Relaxed structures: Cmc21 Ge2ON2(110) on P63mc ZnO(11-20)

1 cell of Ge2ON2(110) on 1 of ZnO(11-20), with [001] along [0001]; the film is strained by +2.4% and +1.8% in the plane and −1.4% along its normal. The learned potential PET-MAD placed the film on the substrate, for up to three pairs of terminations. DFT then relaxed up to 6 Å on each side of the interface, with the rest of the substrate held and the rest of the film rigid, and the same atoms of each slab alone.

The interface (16 Ge, 16 N, 36 O and 28 Zn atoms), relaxed in r2SCAN+rVV10:
96
Lattice="5.2019 0 0 0 5.5981 0 0 0 53.76" pbc="T T F"
O 3.242 0.98 6.755
O 0.642 4.628 6.758
Zn 5.065 0.711 7.001
Zn 2.465 4.895 7.003
Zn 2.601 1.911 8.326
Zn 0 3.692 8.324
O 0.631 1.843 8.377
O 3.232 3.761 8.376
O 3.218 0.95 9.973
Zn 5.193 0.916 10.007
O 0.618 4.651 9.974
Zn 2.592 4.683 10.008
O 0.627 1.866 11.596
Zn 2.603 1.866 11.596
Zn 0.002 3.732 11.596
O 3.228 3.732 11.596
Zn 0.002 0.933 13.212
O 3.228 0.933 13.212
O 0.627 4.665 13.212
Zn 2.603 4.665 13.212
O 0.627 1.866 14.828
Zn 2.603 1.866 14.828
Zn 0.002 3.732 14.828
O 3.228 3.732 14.828
Zn 0.002 0.933 16.444
O 3.228 0.933 16.444
O 0.627 4.665 16.444
Zn 2.603 4.665 16.444
O 0.627 1.866 18.06
Zn 2.603 1.866 18.06
Zn 0.002 3.732 18.06
O 3.228 3.732 18.06
Zn 0.002 0.933 19.676
O 3.228 0.933 19.676
O 0.627 4.665 19.676
Zn 2.603 4.665 19.676
O 0.627 1.866 21.292
Zn 2.603 1.866 21.292
Zn 0.002 3.732 21.292
O 3.228 3.732 21.292
Zn 0 0.921 22.897
O 3.232 0.926 22.89
O 0.625 4.654 22.92
Zn 2.601 4.666 22.9
O 0.627 1.83 24.539
Zn 2.606 1.859 24.507
O 3.234 3.712 24.479
Zn 5.197 3.693 24.515
Zn 5.171 0.826 26.076
O 3.223 0.882 26.079
O 0.656 4.594 26.166
Zn 2.638 4.612 26.154
O 3.282 3.62 27.626
Zn 2.685 1.814 27.742
Zn 5.159 3.687 27.697
O 0.669 1.668 27.762
N 3.517 1.027 29.317
Ge 0.021 1.469 29.43
O 0.417 3.231 29.727
N 0.907 0.319 30.53
Ge 2.713 0.505 30.821
Ge 0.073 4.371 31.071
N 3.483 4.518 31.375
O 3.031 1.659 32.135
Ge 2.682 3.335 32.526
N 0.877 3.684 32.557
N 3.478 3.579 34.161
Ge 0.075 3.921 34.199
O 0.492 5.588 34.603
N 0.868 2.764 35.396
Ge 2.675 2.958 35.685
Ge 0.074 1.16 35.858
N 3.47 1.354 36.149
O 3.09 4.128 36.941
Ge 2.673 0.198 37.344
N 0.871 0.542 37.39
N 3.474 0.481 38.974
Ge 0.075 0.828 39.02
O 0.492 2.495 39.424
N 0.868 5.269 40.217
Ge 2.675 5.463 40.507
Ge 0.074 3.665 40.679
N 3.47 3.859 40.97
O 3.09 1.035 41.762
Ge 2.673 2.703 42.165
N 0.871 3.047 42.211
N 3.474 2.978 43.796
Ge 0.074 3.348 43.835
O 0.376 5.051 44.161
N 0.878 2.191 45.032
Ge 2.68 2.345 45.313
Ge 0.105 0.566 45.541
N 3.497 0.781 45.816
O 3.159 3.531 46.571
Ge 2.466 5.121 46.558
N 0.843 5.455 47.012

The strained slab of Cmc21 Ge2ON2(110) alone (16 Ge, 16 N and 8 O atoms), relaxed in r2SCAN+rVV10:
40
Lattice="5.2019 0 0 0 5.5981 0 0 0 30.72" pbc="T T F"
N 3.448 1.22 6.527
Ge 5.074 1.545 6.982
O 0.597 3.121 6.983
N 0.906 0.272 7.712
Ge 2.714 0.49 7.989
Ge 0.088 4.311 8.228
N 3.487 4.463 8.503
O 2.984 1.599 9.375
Ge 2.684 3.305 9.703
N 0.882 3.68 9.746
N 3.482 3.591 11.333
Ge 0.078 3.939 11.378
O 0.495 0.008 11.782
N 0.872 2.782 12.575
Ge 2.678 2.976 12.865
Ge 0.078 1.178 13.037
N 3.473 1.373 13.328
O 3.093 4.147 14.12
Ge 2.676 0.216 14.524
N 0.875 0.561 14.57
N 3.478 0.5 16.153
Ge 0.078 0.846 16.199
O 0.495 2.513 16.603
N 0.872 5.287 17.396
Ge 2.678 5.481 17.686
Ge 0.078 3.683 17.859
N 3.473 3.878 18.15
O 3.093 1.054 18.942
Ge 2.676 2.721 19.345
N 0.875 3.066 19.391
N 3.478 2.997 20.976
Ge 0.077 3.366 21.015
O 0.379 5.069 21.341
N 0.881 2.209 22.211
Ge 2.683 2.364 22.492
Ge 0.108 0.585 22.721
N 3.5 0.8 22.996
Ge 2.469 5.139 23.738
O 3.163 3.55 23.751
N 0.846 5.473 24.191
